Relaxed surfaces of TaS2 (P63/mmc)

Miller indices refer to the conventional cell with roughly a = 3.3 Å, c = 23.4 Å. A slab's termination, or an adsorbate's site, needn't be the most stable one. Unless it was free, the lattice is the bulk crystal's, which may come from another functional.

A (0001) slab (8 S and 4 Ta atoms), relaxed in RPBE with the first 6 atoms held:
12
Lattice="3.3354 0 0 -1.6677 2.8886 0 0 0 35.7319" pbc="T T F"
S 0 1.926 4.287
Ta 0 0 5.85
S 1.668 0.963 7.411
S 0 1.926 12.098
Ta 0 0 13.656
S 0 1.926 15.214
S 1.668 0.963 19.922
Ta 0 0 21.484
S 0 1.926 23.046
S 1.668 0.963 27.795
Ta 0 0 29.372
S 1.668 0.963 30.945

A (0001) slab with H added as an adsorbate (1 H, 32 S and 16 Ta atoms), relaxed in RPBE with the first 24 atoms held:
49
Lattice="6.6709 0 0 -3.3354 5.7772 0 0 0 35.7319" pbc="T T F"
S 0 1.926 4.287
S 3.335 1.926 4.287
S -1.668 4.814 4.287
S 1.668 4.814 4.287
Ta 0 0 5.85
Ta 3.335 0 5.85
Ta -1.668 2.889 5.85
Ta 1.668 2.889 5.85
S 1.668 0.963 7.411
S 5.003 0.963 7.411
S 0 3.851 7.411
S 3.335 3.851 7.411
S 0 1.926 12.098
S 3.335 1.926 12.098
S -1.668 4.814 12.098
S 1.668 4.814 12.098
Ta 0 0 13.656
Ta 3.335 0 13.656
Ta -1.668 2.889 13.656
Ta 1.668 2.889 13.656
S 0 1.926 15.214
S 3.335 1.926 15.214
S -1.668 4.814 15.214
S 1.668 4.814 15.214
S 1.656 0.956 20.272
S 4.992 0.956 20.272
S -0.012 3.845 20.272
S 3.324 3.845 20.272
Ta 1.656 2.882 21.835
Ta 4.992 2.882 21.835
Ta -0.012 5.77 21.836
Ta 3.324 5.77 21.835
S -0.012 1.919 23.4
S 3.324 1.919 23.4
S -1.679 4.808 23.4
S 1.656 4.808 23.4
S 1.788 1.015 28.374
S 5.093 1.014 28.374
S 0.105 3.93 28.374
S 3.439 3.911 28.554
Ta 3.441 0.061 29.966
Ta 0.105 0.19 29.975
Ta -1.451 2.884 29.975
Ta 1.66 2.884 29.975
S 3.44 3.912 31.419
S 1.789 1.013 31.583
S 5.092 1.014 31.583
S 0.104 3.931 31.583
H 3.441 3.912 32.78

A (0001) slab (32 S and 16 Ta atoms), relaxed in RPBE with the first 24 atoms held:
48
Lattice="6.6709 0 0 -3.3354 5.7772 0 0 0 35.7319" pbc="T T F"
S 0 1.926 4.287
S 3.335 1.926 4.287
S -1.668 4.814 4.287
S 1.668 4.814 4.287
Ta 0 0 5.85
Ta 3.335 0 5.85
Ta -1.668 2.889 5.85
Ta 1.668 2.889 5.85
S 1.668 0.963 7.411
S 5.003 0.963 7.411
S 0 3.851 7.411
S 3.335 3.851 7.411
S 0 1.926 12.098
S 3.335 1.926 12.098
S -1.668 4.814 12.098
S 1.668 4.814 12.098
Ta 0 0 13.656
Ta 3.335 0 13.656
Ta -1.668 2.889 13.656
Ta 1.668 2.889 13.656
S 0 1.926 15.214
S 3.335 1.926 15.214
S -1.668 4.814 15.214
S 1.668 4.814 15.214
S 1.656 0.956 20.271
S 4.992 0.956 20.271
S -0.012 3.845 20.271
S 3.324 3.845 20.271
Ta 1.656 2.882 21.834
Ta 4.991 2.882 21.834
Ta -0.012 5.77 21.834
Ta 3.324 5.77 21.834
S -0.012 1.919 23.398
S 3.324 1.919 23.398
S -1.679 4.808 23.398
S 1.656 4.808 23.398
S 1.773 1.023 28.391
S 5.108 1.023 28.392
S 0.105 3.912 28.391
S 3.44 3.912 28.392
Ta 0.105 0.061 29.967
Ta 3.44 0.06 29.966
Ta -1.563 2.949 29.967
Ta 1.772 2.949 29.967
S 1.773 1.023 31.539
S 5.108 1.023 31.539
S 0.105 3.912 31.539
S 3.44 3.912 31.54

A (0001) slab with N added as an adsorbate (1 N, 32 S and 16 Ta atoms), relaxed in RPBE with the first 24 atoms held:
49
Lattice="6.6709 0 0 -3.3354 5.7772 0 0 0 35.7319" pbc="T T F"
S 0 1.926 4.287
S 3.335 1.926 4.287
S -1.668 4.814 4.287
S 1.668 4.814 4.287
Ta 0 0 5.85
Ta 3.335 0 5.85
Ta -1.668 2.889 5.85
Ta 1.668 2.889 5.85
S 1.668 0.963 7.411
S 5.003 0.963 7.411
S 0 3.851 7.411
S 3.335 3.851 7.411
S 0 1.926 12.098
S 3.335 1.926 12.098
S -1.668 4.814 12.098
S 1.668 4.814 12.098
Ta 0 0 13.656
Ta 3.335 0 13.656
Ta -1.668 2.889 13.656
Ta 1.668 2.889 13.656
S 0 1.926 15.214
S 3.335 1.926 15.214
S -1.668 4.814 15.214
S 1.668 4.814 15.214
S 1.668 0.963 19.917
S 5.003 0.963 19.917
S 0 3.851 19.917
S 3.335 3.851 19.917
Ta 0 0 21.48
Ta 3.335 0 21.48
Ta -1.668 2.889 21.48
Ta 1.668 2.889 21.48
S 0 1.926 23.044
S 3.335 1.926 23.044
S -1.668 4.814 23.044
S 1.668 4.814 23.044
S 1.691 0.976 27.781
S 4.98 0.976 27.781
S 3.335 3.825 27.781
S 0 3.851 27.753
Ta 0 0 29.288
Ta -1.621 2.916 29.365
Ta 1.621 2.916 29.365
Ta 0 5.723 29.365
S 1.711 0.988 30.988
S 4.96 0.988 30.988
S 3.335 3.802 30.988
S 0 3.851 30.977
N 0 0 31.396

A (0001) slab with N added as an adsorbate (1 N, 32 S and 16 Ta atoms), relaxed in RPBE with the first 24 atoms held:
49
Lattice="6.6709 0 0 -3.3354 5.7772 0 0 0 35.7319" pbc="T T F"
S 0 1.926 4.287
S 3.335 1.926 4.287
S -1.668 4.814 4.287
S 1.668 4.814 4.287
Ta 0 0 5.85
Ta 3.335 0 5.85
Ta -1.668 2.889 5.85
Ta 1.668 2.889 5.85
S 1.668 0.963 7.411
S 5.003 0.963 7.411
S 0 3.851 7.411
S 3.335 3.851 7.411
S 0 1.926 12.098
S 3.335 1.926 12.098
S -1.668 4.814 12.098
S 1.668 4.814 12.098
Ta 0 0 13.656
Ta 3.335 0 13.656
Ta -1.668 2.889 13.656
Ta 1.668 2.889 13.656
S 0 1.926 15.214
S 3.335 1.926 15.214
S -1.668 4.814 15.214
S 1.668 4.814 15.214
S 1.611 0.93 20.125
S 4.947 0.93 20.125
S -0.057 3.819 20.125
S 3.279 3.819 20.125
Ta 1.611 2.856 21.689
Ta 4.947 2.856 21.688
Ta -0.057 5.745 21.689
Ta 3.279 5.745 21.689
S -0.057 1.893 23.252
S 3.279 1.893 23.252
S -1.724 4.782 23.252
S 1.611 4.782 23.252
S 1.918 1.107 28.079
S 5.23 1.11 28.107
S 0.19 3.961 28.055
S 3.576 3.975 28.107
Ta 0.244 0.141 29.636
Ta 3.561 0.076 29.655
Ta -1.391 3.048 29.692
Ta 1.846 3.046 29.655
S 2.047 1.182 31.223
S 5.186 1.002 31.348
S 0.209 3.972 31.284
S 3.461 3.991 31.348
N 0.032 0.018 31.757

A (0001) slab with N added as an adsorbate (1 N, 32 S and 16 Ta atoms), relaxed in RPBE with the first 24 atoms held:
49
Lattice="6.6709 0 0 -3.3354 5.7772 0 0 0 35.7319" pbc="T T F"
S 0 1.926 4.287
S 3.335 1.926 4.287
S -1.668 4.814 4.287
S 1.668 4.814 4.287
Ta 0 0 5.85
Ta 3.335 0 5.85
Ta -1.668 2.889 5.85
Ta 1.668 2.889 5.85
S 1.668 0.963 7.411
S 5.003 0.963 7.411
S 0 3.851 7.411
S 3.335 3.851 7.411
S 0 1.926 12.098
S 3.335 1.926 12.098
S -1.668 4.814 12.098
S 1.668 4.814 12.098
Ta 0 0 13.656
Ta 3.335 0 13.656
Ta -1.668 2.889 13.656
Ta 1.668 2.889 13.656
S 0 1.926 15.214
S 3.335 1.926 15.214
S -1.668 4.814 15.214
S 1.668 4.814 15.214
S 1.666 0.962 19.911
S 5.002 0.962 19.911
S -0.001 3.851 19.911
S 3.334 3.851 19.911
Ta 3.334 -0.001 21.474
Ta 6.67 -0.001 21.474
Ta 1.666 2.888 21.474
Ta 5.002 2.888 21.474
S -0.001 1.925 23.038
S 3.334 1.925 23.038
S -1.669 4.814 23.038
S 1.666 4.814 23.038
S 4.997 0.982 27.808
S -0.018 3.851 27.808
S 3.341 3.851 27.808
S 1.662 0.969 27.995
Ta 4.997 2.895 29.411
Ta 1.662 3.006 29.42
Ta 0.09 5.728 29.42
Ta 3.233 5.728 29.42
S 1.662 0.969 30.926
S 4.997 0.988 31.014
S -0.022 3.848 31.014
S 3.346 3.848 31.014
N 1.662 0.969 32.462

A (0001) slab with N added as an adsorbate (1 N, 32 S and 16 Ta atoms), relaxed in RPBE with the first 24 atoms held:
49
Lattice="6.6709 0 0 -3.3354 5.7772 0 0 0 35.7319" pbc="T T F"
S 1.668 0.963 4.244
S 5.003 0.963 4.244
S 0 3.851 4.244
S 3.335 3.851 4.244
Ta 0 0 5.818
Ta 3.335 0 5.818
Ta -1.668 2.889 5.818
Ta 1.668 2.889 5.818
S 1.668 0.963 7.394
S 5.003 0.963 7.394
S 0 3.851 7.394
S 3.335 3.851 7.394
S 0 1.926 12.12
S 3.335 1.926 12.12
S -1.668 4.814 12.12
S 1.668 4.814 12.12
Ta 0 0 13.667
Ta 3.335 0 13.667
Ta -1.668 2.889 13.667
Ta 1.668 2.889 13.667
S 1.668 0.963 15.214
S 5.003 0.963 15.214
S 0 3.851 15.214
S 3.335 3.851 15.214
S 0 1.926 19.831
S 3.335 1.926 19.831
S -1.668 4.815 19.831
S 1.668 4.814 19.828
Ta -1.668 2.889 21.406
Ta 1.668 2.89 21.405
Ta 0.002 5.776 21.405
Ta 3.334 5.776 21.405
S 0 1.925 22.979
S 3.335 1.925 22.979
S -1.668 4.815 22.979
S 1.668 4.814 22.981
S 1.668 0.963 27.103
S 5.003 0.956 28.344
S 0.006 3.855 28.344
S 3.329 3.855 28.344
N 1.668 0.963 28.795
Ta 0.061 0.035 29.875
Ta 3.275 0.035 29.875
Ta 1.668 2.819 29.875
Ta -1.668 2.889 29.885
S 1.668 4.814 31.392
S -0.006 1.929 31.471
S 3.341 1.929 31.471
S -1.668 4.808 31.471

A (0001) slab (32 S and 16 Ta atoms), relaxed in RPBE with the first 24 atoms held:
48
Lattice="6.6709 0 0 -3.3354 5.7772 0 0 0 35.7319" pbc="T T F"
S 0 1.926 4.287
S 3.335 1.926 4.287
S -1.668 4.814 4.287
S 1.668 4.814 4.287
Ta 0 0 5.85
Ta 3.335 0 5.85
Ta -1.668 2.889 5.85
Ta 1.668 2.889 5.85
S 1.668 0.963 7.411
S 5.003 0.963 7.411
S 0 3.851 7.411
S 3.335 3.851 7.411
S 0 1.926 12.098
S 3.335 1.926 12.098
S -1.668 4.814 12.098
S 1.668 4.814 12.098
Ta 0 0 13.656
Ta 3.335 0 13.656
Ta -1.668 2.889 13.656
Ta 1.668 2.889 13.656
S 0 1.926 15.214
S 3.335 1.926 15.214
S -1.668 4.814 15.214
S 1.668 4.814 15.214
S 1.611 0.93 20.123
S 4.946 0.93 20.124
S -0.057 3.819 20.124
S 3.279 3.819 20.124
Ta 1.611 2.856 21.687
Ta 4.946 2.856 21.687
Ta -0.057 5.744 21.687
Ta 3.279 5.744 21.687
S -0.057 1.893 23.251
S 3.279 1.893 23.251
S -1.725 4.781 23.251
S 1.611 4.781 23.251
S 1.902 1.098 28.098
S 5.225 1.097 28.101
S 0.229 3.984 28.073
S 3.563 3.977 28.101
Ta 0.231 0.133 29.67
Ta 3.561 0.106 29.669
Ta -1.416 3.034 29.668
Ta 1.872 3.031 29.669
S 1.901 1.098 31.239
S 5.225 1.098 31.235
S 3.563 3.976 31.235
S 0.229 3.983 31.263

A (0001) slab with S added as an adsorbate (33 S and 16 Ta atoms), relaxed in RPBE with the first 24 atoms held:
49
Lattice="6.6709 0 0 -3.3354 5.7772 0 0 0 35.7319" pbc="T T F"
S 0 1.926 4.287
S 3.335 1.926 4.287
S -1.668 4.814 4.287
S 1.668 4.814 4.287
Ta 0 0 5.85
Ta 3.335 0 5.85
Ta -1.668 2.889 5.85
Ta 1.668 2.889 5.85
S 1.668 0.963 7.411
S 5.003 0.963 7.411
S 0 3.851 7.411
S 3.335 3.851 7.411
S 0 1.926 12.098
S 3.335 1.926 12.098
S -1.668 4.814 12.098
S 1.668 4.814 12.098
Ta 0 0 13.656
Ta 3.335 0 13.656
Ta -1.668 2.889 13.656
Ta 1.668 2.889 13.656
S 0 1.926 15.214
S 3.335 1.926 15.214
S -1.668 4.814 15.214
S 1.668 4.814 15.214
S 1.789 1.033 19.846
S 5.125 1.033 19.846
S 0.121 3.922 19.846
S 3.457 3.922 19.846
Ta 0.122 0.071 21.409
Ta 3.458 0.071 21.409
Ta -1.545 2.959 21.409
Ta 1.79 2.959 21.409
S 0.122 1.996 22.973
S 3.457 1.996 22.973
S -1.546 4.885 22.973
S 1.79 4.885 22.973
S 1.818 1.068 27.544
S 0.166 3.929 27.544
S 3.47 3.929 27.545
S 5.153 1.05 27.729
Ta 0.251 0.028 29.15
Ta 3.384 0.028 29.149
Ta 1.817 2.975 29.145
Ta -1.518 3.092 29.15
S 5.152 1.049 30.642
S 1.817 1.066 30.747
S 0.164 3.929 30.747
S 3.469 3.929 30.747
S 5.15 1.048 32.615

A (0001) slab with S added as an adsorbate (33 S and 16 Ta atoms), relaxed in RPBE with the first 24 atoms held:
49
Lattice="6.6709 0 0 -3.3354 5.7772 0 0 0 35.7319" pbc="T T F"
S 1.668 0.963 4.244
S 5.003 0.963 4.244
S 0 3.851 4.244
S 3.335 3.851 4.244
Ta 0 0 5.818
Ta 3.335 0 5.818
Ta -1.668 2.889 5.818
Ta 1.668 2.889 5.818
S 1.668 0.963 7.394
S 5.003 0.963 7.394
S 0 3.851 7.394
S 3.335 3.851 7.394
S 0 1.926 12.12
S 3.335 1.926 12.12
S -1.668 4.814 12.12
S 1.668 4.814 12.12
Ta 0 0 13.667
Ta 3.335 0 13.667
Ta -1.668 2.889 13.667
Ta 1.668 2.889 13.667
S 1.668 0.963 15.214
S 5.003 0.963 15.214
S 0 3.851 15.214
S 3.335 3.851 15.214
S 0.001 1.919 19.886
S 3.336 1.919 19.886
S -1.667 4.808 19.888
S 1.668 4.808 19.886
Ta 1.668 2.883 21.461
Ta 5.004 2.881 21.462
Ta 0.002 5.771 21.462
Ta 3.335 5.771 21.462
S 0.001 1.919 23.036
S 3.336 1.919 23.036
S -1.667 4.808 23.036
S 1.668 4.807 23.037
S 1.601 1.086 27.71
S -0.053 3.951 27.71
S 3.255 3.951 27.71
S 4.937 1.07 27.802
Ta 0.006 0.065 29.3
Ta 3.196 0.065 29.3
Ta 1.601 2.996 29.294
Ta -1.734 3.079 29.3
S -0.069 2.031 30.829
S 3.272 2.031 30.829
S 1.601 4.925 30.829
S -1.734 4.921 30.963
S -1.734 4.921 32.935

A (0001) slab with Cl added as an adsorbate (1 Cl, 32 S and 16 Ta atoms), relaxed in RPBE with the first 24 atoms held:
49
Lattice="6.6709 0 0 -3.3354 5.7772 0 0 0 35.7319" pbc="T T F"
S 0 1.926 4.287
S 3.335 1.926 4.287
S -1.668 4.814 4.287
S 1.668 4.814 4.287
Ta 0 0 5.85
Ta 3.335 0 5.85
Ta -1.668 2.889 5.85
Ta 1.668 2.889 5.85
S 1.668 0.963 7.411
S 5.003 0.963 7.411
S 0 3.851 7.411
S 3.335 3.851 7.411
S 0 1.926 12.098
S 3.335 1.926 12.098
S -1.668 4.814 12.098
S 1.668 4.814 12.098
Ta 0 0 13.656
Ta 3.335 0 13.656
Ta -1.668 2.889 13.656
Ta 1.668 2.889 13.656
S 0 1.926 15.214
S 3.335 1.926 15.214
S -1.668 4.814 15.214
S 1.668 4.814 15.214
S 1.668 0.963 19.922
S 5.003 0.963 19.922
S 0 3.851 19.922
S 3.335 3.851 19.922
Ta 0 0 21.485
Ta 3.335 0 21.485
Ta -1.668 2.889 21.485
Ta 1.668 2.889 21.485
S 0 1.926 23.049
S 3.335 1.926 23.049
S -1.668 4.814 23.049
S 1.668 4.814 23.049
S 5.003 0.983 27.779
S -0.017 3.842 27.779
S 3.352 3.842 27.779
S 1.668 0.963 27.989
Ta -1.668 2.889 29.381
Ta 1.668 3.032 29.388
Ta 0.124 5.706 29.388
Ta 3.211 5.706 29.388
S 1.668 0.963 30.789
S 5.003 0.982 30.994
S -0.017 3.842 30.994
S 3.352 3.842 30.994
Cl 1.668 0.963 32.856

A (0001) slab with Cl added as an adsorbate (1 Cl, 32 S and 16 Ta atoms), relaxed in RPBE with the first 24 atoms held:
49
Lattice="6.6709 0 0 -3.3354 5.7772 0 0 0 35.7319" pbc="T T F"
S 1.668 0.963 4.244
S 5.003 0.963 4.244
S 0 3.851 4.244
S 3.335 3.851 4.244
Ta 0 0 5.818
Ta 3.335 0 5.818
Ta -1.668 2.889 5.818
Ta 1.668 2.889 5.818
S 1.668 0.963 7.394
S 5.003 0.963 7.394
S 0 3.851 7.394
S 3.335 3.851 7.394
S 0 1.926 12.12
S 3.335 1.926 12.12
S -1.668 4.814 12.12
S 1.668 4.814 12.12
Ta 0 0 13.667
Ta 3.335 0 13.667
Ta -1.668 2.889 13.667
Ta 1.668 2.889 13.667
S 1.668 0.963 15.214
S 5.003 0.963 15.214
S 0 3.851 15.214
S 3.335 3.851 15.214
S 0.001 1.927 19.873
S 3.337 1.927 19.873
S -1.666 4.815 19.873
S 1.669 4.815 19.873
Ta 0.001 0.001 21.448
Ta 3.337 0 21.448
Ta -1.666 2.89 21.448
Ta 1.669 2.89 21.448
S 0.001 1.926 23.023
S 3.337 1.926 23.023
S -1.666 4.815 23.023
S 1.669 4.815 23.023
S 1.463 0.845 27.72
S 4.819 0.845 27.72
S 3.141 3.751 27.72
S -0.194 3.74 27.784
Ta 1.526 2.746 29.311
Ta 4.757 2.746 29.31
Ta -0.194 5.726 29.311
Ta 3.142 5.665 29.306
S -0.194 1.817 30.856
S 3.142 1.814 30.88
S -1.859 4.701 30.856
S 1.471 4.701 30.856
Cl 3.147 1.817 33.152

A (0001) slab (8 S and 4 Ta atoms), relaxed in r2SCAN+rVV10 with the first 6 atoms held:
12
Lattice="3.3433 0 0 -1.6717 2.8954 0 0 0 35.8643" pbc="T T F"
S 1.672 0.965 13.397
Ta 0 0 14.942
S 1.672 0.965 16.486
S 0 1.93 19.378
Ta 0 0 20.906
S 1.672 0.965 22.433
S 1.672 0.965 7.434
Ta 0 0 8.966
S 0 1.93 10.489
S 0 1.93 25.355
Ta 0 0 26.901
S 0 1.93 28.446
